Relaxed surfaces of PbY2Pt2 (P4/mbm)

Miller indices refer to the conventional cell with roughly a = 7.7 Å, c = 3.6 Å. A slab's termination, or an adsorbate's site, needn't be the most stable one. Unless it was free, the lattice is the bulk crystal's, which may come from another functional.

A (201) slab with C added as an adsorbate (1 C, 6 Pb, 12 Pt and 12 Y atoms), relaxed in RPBE with the first 16 atoms held:
31
Lattice="8.0088 0 0 0 10.856 0 0 0 22.0757" pbc="T T F"
Pt 5.11 3.129 6.665
Pt 6.903 8.557 6.665
Y 5.349 0.15 6.816
Y 6.664 5.578 6.816
Pb 0.034 2.343 6.914
Pb 3.97 7.771 6.914
Pt 2.914 1.611 7.644
Y 2.645 4.572 7.614
Pt 1.091 7.039 7.644
Y 1.359 10 7.614
Pt 7.039 0.268 9.033
Pt 4.974 5.696 9.033
Y 5.364 2.694 9.42
Y 6.649 8.122 9.42
Pb 0 4.948 9.788
Pb 4.004 10.376 9.788
Y 1.382 1.817 10.146
Y 2.658 7.229 10.129
Pt 0.995 9.65 10.515
Pt 3.054 4.224 10.617
Pt 6.843 2.72 11.924
Pt 5.019 8.311 11.911
Y 5.507 5.332 11.993
Y 6.689 10.669 11.967
C 3.346 4.62 12.738
Pb 0.035 7.579 12.751
Y 2.617 9.697 12.797
Pt 1.113 1.29 12.888
Y 1.081 4.259 12.926
Pt 2.914 6.659 12.863
Pb 4.029 2.307 12.979

A (201) slab with C added as an adsorbate (1 C, 6 Pb, 12 Pt and 12 Y atoms), relaxed in RPBE with the first 16 atoms held:
31
Lattice="8.0088 0 0 0 10.856 0 0 0 22.0757" pbc="T T F"
Pt 5.11 3.129 6.665
Pt 6.903 8.557 6.665
Y 5.349 0.15 6.816
Y 6.664 5.578 6.816
Pb 0.034 2.343 6.914
Pb 3.97 7.771 6.914
Pt 2.914 1.611 7.644
Y 2.645 4.572 7.614
Pt 1.091 7.039 7.644
Y 1.359 10 7.614
Pt 7.039 0.268 9.033
Pt 4.974 5.696 9.033
Y 5.364 2.694 9.42
Y 6.649 8.122 9.42
Pb 0 4.948 9.788
Pb 4.004 10.376 9.788
Y 1.345 1.793 10.158
Y 2.666 7.161 10.19
Pt 0.995 9.558 10.449
Pt 3.037 4.16 10.54
Pt 6.925 2.857 11.922
Y 5.367 5.31 11.955
Pt 5.09 8.349 12.001
Y 6.822 10.783 12.009
C 4.527 10.386 12.228
Pb 7.885 7.499 12.614
Y 1.3 4.397 12.75
Pb 4.104 2.003 12.772
Pt 2.958 6.691 12.919
Y 2.434 9.718 12.88
Pt 1.203 1.499 12.955

A (201) slab (6 Pb, 12 Pt and 12 Y atoms), relaxed in RPBE with the first 16 atoms held:
30
Lattice="8.0088 0 0 0 10.856 0 0 0 22.0757" pbc="T T F"
Pt 5.11 3.129 6.665
Pt 6.903 8.557 6.665
Y 5.349 0.15 6.816
Y 6.664 5.578 6.816
Pb 0.034 2.343 6.914
Pb 3.97 7.771 6.914
Pt 2.914 1.611 7.644
Y 2.645 4.572 7.614
Pt 1.091 7.039 7.644
Y 1.359 10 7.614
Pt 7.039 0.268 9.033
Pt 4.974 5.696 9.033
Y 5.364 2.694 9.42
Y 6.649 8.122 9.42
Pb 0 4.948 9.788
Pb 4.004 10.376 9.788
Y 1.36 1.776 10.159
Y 2.643 7.203 10.159
Pt 3.038 4.197 10.542
Pt 0.965 9.623 10.541
Pt 6.913 2.86 11.937
Pt 5.097 8.291 11.935
Y 5.357 5.329 11.967
Y 6.654 10.756 11.967
Pb 4.041 2.135 12.684
Pb 7.968 7.557 12.679
Y 1.345 4.332 12.757
Y 2.657 9.761 12.755
Pt 1.106 1.355 12.913
Pt 2.897 6.783 12.912

A (201) slab with CH3 added as an adsorbate (1 C, 3 H, 6 Pb, 12 Pt and 12 Y atoms), relaxed in RPBE with the first 16 atoms held:
34
Lattice="8.0088 0 0 0 10.856 0 0 0 22.0757" pbc="T T F"
Pt 5.11 3.129 6.665
Pt 6.903 8.557 6.665
Y 5.349 0.15 6.816
Y 6.664 5.578 6.816
Pb 0.034 2.343 6.914
Pb 3.97 7.771 6.914
Pt 2.914 1.611 7.644
Y 2.645 4.572 7.614
Pt 1.091 7.039 7.644
Y 1.359 10 7.614
Pt 7.039 0.268 9.033
Pt 4.974 5.696 9.033
Y 5.364 2.694 9.42
Y 6.649 8.122 9.42
Pb 0 4.948 9.788
Pb 4.004 10.376 9.788
Y 1.35 1.782 10.151
Y 2.634 7.17 10.205
Pt 3.043 4.177 10.541
Pt 0.986 9.618 10.522
Pt 6.916 2.837 11.933
Pt 4.996 8.204 11.903
Y 5.357 5.307 11.992
Y 6.665 10.736 11.954
Pb 4.029 2.061 12.614
Pb 7.856 7.606 12.602
Y 1.351 4.364 12.789
Y 2.628 9.678 12.774
Pt 1.113 1.35 12.892
Pt 3.079 6.678 13.16
C 2.343 5.537 14.873
H 2.683 4.482 14.979
H 1.248 5.571 15.075
H 2.799 6.059 15.726

A (201) slab with CH3 added as an adsorbate (1 C, 3 H, 6 Pb, 12 Pt and 12 Y atoms), relaxed in RPBE with the first 16 atoms held:
34
Lattice="8.0088 0 0 0 10.856 0 0 0 22.0757" pbc="T T F"
Pt 5.11 3.129 6.665
Pt 6.903 8.557 6.665
Y 5.349 0.15 6.816
Y 6.664 5.578 6.816
Pb 0.034 2.343 6.914
Pb 3.97 7.771 6.914
Pt 2.914 1.611 7.644
Y 2.645 4.572 7.614
Pt 1.091 7.039 7.644
Y 1.359 10 7.614
Pt 7.039 0.268 9.033
Pt 4.974 5.696 9.033
Y 5.364 2.694 9.42
Y 6.649 8.122 9.42
Pb 0 4.948 9.788
Pb 4.004 10.376 9.788
Y 1.369 1.811 10.142
Y 2.67 7.176 10.159
Pt 1.016 9.64 10.513
Pt 3.046 4.222 10.626
Pt 6.891 2.697 11.83
Pt 5.119 8.221 11.931
Y 6.667 10.696 11.947
Y 5.501 5.283 12.127
Pb 0.037 7.652 12.549
Pb 3.985 2.106 12.632
Y 2.696 9.684 12.756
Pt 1.141 1.294 12.869
Y 1.096 4.352 12.858
Pt 2.915 6.677 12.875
C 7.072 4.836 14.33
H 6.111 5.279 14.663
H 7.078 3.821 14.774
H 7.813 5.449 14.892
